Relaxed structures from a DFT study of Si on Ge's site in GeO2 (P42/mnm)

They can include metastable forms and reference structures, such as a clean host or a free molecule. Learned potentials proposed many of the starting structures, and made any amorphous part.

A periodic cell (Ge47O96Si), relaxed in HSE06:
144
Lattice="0 8.8155 8.5845 8.8155 0 -8.5845 0 8.8155 -8.5845" pbc="T T T"
O 7.47 7.471 -14.313
O 7.963 9.668 -12.894
O 7.465 7.466 -11.451
Ge 4.407 8.817 -11.444
O 5.758 10.166 -11.448
O 7.464 11.872 -11.448
Ge 8.813 13.224 -11.444
O 7.963 5.264 -10.017
Ge 6.612 6.613 -10.016
O 5.263 7.964 -10.017
O 3.551 9.667 -10.011
O 7.962 9.668 -10.02
Ge 6.613 11.017 -10.016
O 5.26 12.37 -10.012
O 7.964 14.08 -10.011
O 7.459 3.068 -8.584
Ge 4.407 4.408 -8.584
Ge 8.814 4.41 -8.584
O 5.76 5.761 -8.584
O 3.067 7.46 -8.584
O 7.466 7.467 -8.584
Ge 4.41 8.815 -8.584
O 5.759 10.165 -8.584
O 7.465 11.871 -8.584
O 7.986 0.829 -7.232
Ge 6.622 2.193 -7.163
O 5.263 3.552 -7.153
O 3.552 5.263 -7.153
O 7.963 5.264 -7.151
Ge 2.193 6.622 -7.163
Ge 6.612 6.613 -7.152
O 0.828 7.987 -7.232
O 5.263 7.964 -7.151
O 3.551 9.667 -7.157
Ge 2.186 11.002 -7.163
Ge 6.613 11.017 -7.152
O 5.26 12.37 -7.156
O 7.964 14.08 -7.157
Ge 6.628 15.444 -7.163
O 7.962 9.668 -7.148
Ge -0.001 8.816 -5.758
O 5.771 1.341 -5.732
O 7.474 3.044 -5.732
O 3.056 3.057 -5.722
Ge 4.407 4.408 -5.727
O 1.34 5.772 -5.732
O 5.759 5.759 -5.722
O 3.044 7.475 -5.732
O 7.465 7.466 -5.716
Ge 4.407 8.817 -5.724
O 1.344 10.16 -5.729
O 5.758 10.166 -5.72
O 3.052 11.868 -5.729
O 7.464 11.872 -5.72
Ge 4.407 13.223 -5.722
Ge 8.813 13.224 -5.724
O 5.762 14.579 -5.729
O 3.556 0.855 -4.292
Ge 2.205 2.206 -4.288
Ge 6.614 2.201 -4.297
O 0.855 3.557 -4.292
O 5.262 3.553 -4.294
O 3.552 5.263 -4.294
O 7.96 5.259 -4.292
Ge 2.2 6.615 -4.297
Ge 6.609 6.61 -4.288
O 0.852 7.963 -4.31
O 5.258 7.961 -4.292
O 3.556 9.671 -4.292
O 7.963 9.668 -4.274
Ge 2.205 11.021 -4.296
Ge 6.614 11.017 -4.287
O 0.855 12.372 -4.292
O 5.262 12.369 -4.29
O 3.553 14.078 -4.29
O 7.96 14.074 -4.292
Ge 6.609 15.426 -4.295
O 5.258 16.776 -4.292
O 3.052 3.053 -2.855
Ge 0.001 4.407 -2.86
Ge 4.407 4.408 -2.861
O 1.35 5.759 -2.863
O 5.762 5.763 -2.855
O 3.056 7.465 -2.863
O 7.47 7.471 -2.855
Ge 0 8.816 -2.875
Ge 4.408 8.814 -2.86
O 1.349 10.165 -2.867
O 5.771 10.156 -2.852
O 3.056 11.872 -2.862
O 7.474 11.86 -2.852
Ge 4.407 13.223 -2.856
O 1.34 14.587 -2.852
O 5.759 14.575 -2.862
O 3.044 16.291 -2.852
Ge 2.186 2.187 -1.421
O 0.85 3.552 -1.427
O 3.554 5.261 -1.427
Ge 2.201 6.614 -1.431
Ge 6.628 6.629 -1.421
O 0.852 7.963 -1.436
O 5.263 7.965 -1.427
O 7.986 9.644 -1.352
O 3.551 9.667 -1.432
Ge 2.202 11.019 -1.432
Ge 6.622 11.009 -1.42
O 0.851 12.367 -1.432
O 5.263 12.368 -1.431
O 3.552 14.079 -1.431
Ge 2.193 15.438 -1.42
O 0.828 16.802 -1.352
Si -0.001 0 0.001
O 1.307 1.308 0
O 3.041 3.042 0.001
Ge 4.407 4.408 0.001
O 1.349 5.76 0
O 5.773 5.774 0.001
O 3.055 7.466 0
O 7.507 7.508 0
Ge 0 8.816 0.001
Ge 4.405 8.817 0.001
O 1.349 10.165 0
O 5.747 10.172 0.001
O 3.055 11.871 0.001
Ge 0 13.221 0
O 1.356 14.563 0
O 0.85 3.552 1.428
O 3.554 5.261 1.428
Ge 2.201 6.614 1.432
O 0.852 7.963 1.437
O 5.263 7.965 1.428
O 3.551 9.667 1.433
Ge 2.202 11.019 1.433
O 0.851 12.367 1.433
Ge 0.001 4.407 2.861
O 1.35 5.759 2.864
O 3.056 7.465 2.864
Ge -0.001 8.816 2.876
Ge 4.408 8.814 2.861
O 1.349 10.166 2.868
Ge 2.2 6.615 4.298
O 0.852 7.963 4.311
O 1.344 10.161 5.73
Ge -0.001 8.816 5.759

A periodic cell (Ge47O96Si), relaxed in DD-r2SCAN (24.9% exact exchange):
144
Lattice="0 8.7384 8.5328 8.7384 0 -8.5328 0 8.7384 -8.5328" pbc="T T T"
O 7.407 7.408 -14.227
O 7.89 9.586 -12.815
O 7.403 7.403 -11.382
Ge 4.368 8.74 -11.375
O 5.705 10.075 -11.379
O 7.402 11.771 -11.379
Ge 8.736 13.109 -11.375
O 7.891 5.22 -9.956
Ge 6.554 6.555 -9.956
O 5.22 7.892 -9.956
O 3.517 9.585 -9.951
O 7.89 9.587 -9.959
Ge 6.555 10.921 -9.955
O 5.217 12.26 -9.951
O 7.892 13.959 -9.951
O 7.397 3.043 -8.532
Ge 4.369 4.369 -8.532
Ge 8.737 4.372 -8.532
O 5.707 5.707 -8.532
O 3.043 7.397 -8.532
O 7.403 7.404 -8.532
Ge 4.371 8.738 -8.532
O 5.706 10.074 -8.532
O 7.403 11.77 -8.532
O 7.913 0.825 -7.185
O 0.825 7.913 -7.184
Ge 6.564 2.174 -7.119
O 5.22 3.519 -7.109
O 3.518 5.22 -7.109
O 7.891 5.22 -7.108
Ge 2.174 6.564 -7.119
Ge 6.554 6.555 -7.108
O 5.22 7.892 -7.108
O 3.517 9.585 -7.113
O 7.89 9.587 -7.105
Ge 2.168 10.907 -7.119
Ge 6.555 10.921 -7.109
O 5.217 12.26 -7.113
O 7.892 13.959 -7.113
Ge 6.57 15.309 -7.119
O 5.717 1.327 -5.697
O 3.032 3.033 -5.687
O 7.412 3.021 -5.697
Ge 4.369 4.369 -5.692
O 1.326 5.718 -5.697
O 5.706 5.706 -5.687
O 3.02 7.412 -5.697
O 7.403 7.403 -5.682
Ge 0 8.739 -5.721
Ge 4.368 8.74 -5.689
O 1.33 10.069 -5.694
O 5.705 10.075 -5.685
O 3.029 11.768 -5.694
O 7.402 11.771 -5.685
Ge 4.369 13.108 -5.688
Ge 8.736 13.109 -5.689
O 5.709 14.448 -5.694
O 3.522 0.85 -4.266
Ge 2.186 2.186 -4.262
Ge 6.556 2.182 -4.27
O 0.85 3.523 -4.266
O 5.219 3.52 -4.268
O 3.519 5.219 -4.268
O 7.888 5.216 -4.266
Ge 2.182 6.557 -4.27
Ge 6.552 6.553 -4.262
O 0.847 7.891 -4.283
O 5.215 7.888 -4.266
O 3.522 9.589 -4.266
Ge 2.186 10.925 -4.269
Ge 6.556 10.921 -4.261
O 0.85 12.261 -4.266
O 5.219 12.258 -4.263
O 3.519 13.958 -4.263
O 7.888 13.954 -4.266
Ge 6.552 15.291 -4.269
O 5.215 16.627 -4.266
O 7.891 9.586 -4.249
Ge 0 8.739 -2.856
O 3.029 3.029 -2.838
Ge 0.001 4.369 -2.842
Ge 4.369 4.369 -2.844
O 1.336 5.706 -2.846
O 5.709 5.71 -2.838
O 3.032 7.402 -2.846
O 7.407 7.408 -2.837
Ge 4.37 8.737 -2.842
O 1.335 10.074 -2.849
O 5.717 10.065 -2.835
O 3.032 11.771 -2.844
O 7.411 11.759 -2.835
Ge 4.369 13.108 -2.839
O 5.706 14.445 -2.844
O 1.326 14.456 -2.835
O 3.02 16.151 -2.835
Ge 2.168 2.169 -1.412
O 0.846 3.518 -1.418
O 3.521 5.218 -1.418
Ge 2.182 6.556 -1.422
Ge 6.57 6.57 -1.412
O 0.848 7.891 -1.426
O 5.22 7.892 -1.418
O 3.518 9.585 -1.423
Ge 2.183 10.922 -1.423
Ge 6.564 10.913 -1.412
O 0.846 12.257 -1.423
O 5.22 12.257 -1.422
O 3.518 13.959 -1.422
Ge 2.174 15.303 -1.412
O 7.913 9.564 -1.347
O 0.825 16.652 -1.347
Si 0 0 0.001
O 1.295 1.295 0.001
O 3.018 3.019 0.001
Ge 4.369 4.369 0.001
O 1.335 5.707 0.001
O 5.719 5.72 0.001
O 3.031 7.403 0.001
O 7.443 7.443 0.001
Ge 0 8.739 0.001
Ge 4.367 8.739 0.001
O 1.334 10.073 0.001
O 5.695 10.08 0.001
O 3.031 11.77 0.001
Ge 0 13.106 0.001
O 1.341 14.434 0.001
O 0.846 3.518 1.42
O 3.521 5.218 1.42
Ge 2.182 6.556 1.424
O 0.848 7.891 1.428
O 5.22 7.892 1.42
O 3.518 9.585 1.425
Ge 2.183 10.922 1.424
O 0.846 12.257 1.425
Ge 0.001 4.369 2.844
O 1.336 5.706 2.847
O 3.032 7.403 2.847
Ge 4.37 8.737 2.844
Ge 0 8.739 2.858
O 1.335 10.074 2.851
Ge 2.182 6.557 4.272
O 0.847 7.891 4.284
Ge 0 8.739 5.723
O 1.33 10.069 5.695

A periodic cell (Ge47O96Si), relaxed in r2SCAN:
144
Lattice="0 8.8232 8.6103 8.8232 0 -8.6103 0 8.8232 -8.6103" pbc="T T T"
O 7.478 7.478 -14.356
O 7.969 9.678 -12.932
O 7.473 7.474 -11.486
Ge 4.41 8.825 -11.478
O 5.762 10.174 -11.482
O 7.472 11.884 -11.482
Ge 8.821 13.236 -11.478
O 7.969 5.27 -10.046
Ge 6.618 6.619 -10.046
O 5.269 7.97 -10.046
O 3.553 9.677 -10.041
O 7.968 9.678 -10.05
Ge 6.619 11.027 -10.046
O 5.266 12.38 -10.042
O 7.97 14.093 -10.041
O 7.467 3.072 -8.61
Ge 4.411 4.412 -8.61
Ge 8.822 4.414 -8.61
O 5.764 5.764 -8.61
O 3.072 7.467 -8.61
O 7.474 7.474 -8.61
Ge 4.414 8.823 -8.61
O 5.763 10.173 -8.61
O 7.473 11.883 -8.61
O 7.992 0.831 -7.254
O 0.83 7.993 -7.254
Ge 6.628 2.195 -7.184
O 5.269 3.554 -7.174
O 3.554 5.269 -7.174
O 7.969 5.27 -7.173
Ge 2.195 6.629 -7.184
Ge 6.618 6.619 -7.173
O 5.269 7.97 -7.173
O 3.553 9.677 -7.178
O 7.968 9.678 -7.169
Ge 2.188 11.012 -7.184
Ge 6.619 11.027 -7.173
O 5.266 12.38 -7.178
O 7.97 14.093 -7.178
Ge 6.634 15.458 -7.184
Ge 0 8.823 -5.775
O 5.775 1.34 -5.749
O 7.483 3.048 -5.749
O 3.06 3.061 -5.739
Ge 4.411 4.412 -5.744
O 1.34 5.776 -5.749
O 5.762 5.763 -5.739
O 3.047 7.483 -5.749
O 7.473 7.474 -5.733
Ge 4.41 8.825 -5.741
O 1.345 10.168 -5.746
O 5.762 10.174 -5.737
O 3.056 11.88 -5.746
O 7.472 11.884 -5.737
Ge 4.411 13.235 -5.739
Ge 8.821 13.236 -5.741
O 5.766 14.59 -5.746
O 3.558 0.858 -4.304
Ge 2.207 2.208 -4.301
Ge 6.62 2.203 -4.309
O 0.857 3.559 -4.304
O 5.268 3.555 -4.307
O 3.554 5.269 -4.307
O 7.965 5.265 -4.304
Ge 2.202 6.621 -4.309
Ge 6.615 6.616 -4.301
O 0.854 7.969 -4.322
O 5.264 7.966 -4.304
O 3.558 9.681 -4.304
O 7.969 9.678 -4.287
Ge 2.207 11.031 -4.308
Ge 6.62 11.026 -4.299
O 0.857 12.382 -4.304
O 5.268 12.378 -4.302
O 3.554 14.092 -4.302
O 7.966 14.088 -4.304
Ge 6.615 15.439 -4.308
O 5.264 16.789 -4.304
O 3.056 3.057 -2.863
Ge 0.001 4.411 -2.868
Ge 4.411 4.412 -2.87
O 1.35 5.763 -2.872
O 5.766 5.767 -2.863
O 3.06 7.473 -2.872
O 7.478 7.478 -2.863
Ge 0 8.823 -2.883
Ge 4.412 8.822 -2.868
O 1.349 10.173 -2.875
O 5.775 10.164 -2.86
O 3.06 11.884 -2.87
O 7.483 11.871 -2.86
Ge 4.411 13.235 -2.865
O 1.34 14.599 -2.86
O 5.762 14.586 -2.87
O 3.047 16.307 -2.86
Ge 2.188 2.189 -1.425
O 0.853 3.554 -1.431
O 3.556 5.267 -1.431
Ge 2.203 6.62 -1.435
Ge 6.634 6.635 -1.425
O 0.854 7.969 -1.439
O 5.269 7.97 -1.431
O 3.553 9.677 -1.436
O 7.992 9.654 -1.355
Ge 2.205 11.028 -1.436
Ge 6.628 11.018 -1.425
O 0.853 12.377 -1.436
O 5.269 12.377 -1.435
O 3.554 14.093 -1.435
Ge 2.195 15.452 -1.425
O 0.83 16.816 -1.355
Si 0 0 0.001
O 1.307 1.308 0.001
O 3.046 3.046 0.001
Ge 4.411 4.412 0.001
O 1.349 5.764 0.001
O 5.777 5.778 0.001
O 3.059 7.474 0.001
O 7.516 7.516 0.001
Ge 0 8.823 0.001
Ge 4.409 8.824 0.001
O 1.349 10.173 0.001
O 5.751 10.18 0.001
O 3.059 11.882 0.001
Ge 0 13.233 0.001
O 1.356 14.575 0.001
O 0.853 3.554 1.432
O 3.556 5.267 1.433
Ge 2.203 6.62 1.437
O 0.854 7.969 1.441
O 5.269 7.97 1.432
O 3.553 9.677 1.438
Ge 2.205 11.028 1.437
O 0.853 12.377 1.438
Ge 0.001 4.411 2.87
O 1.35 5.763 2.873
O 3.06 7.473 2.873
Ge 0 8.823 2.884
Ge 4.412 8.822 2.87
O 1.349 10.173 2.877
Ge 2.202 6.621 4.311
O 0.854 7.969 4.324
O 1.345 10.168 5.748
Ge 0 8.823 5.776
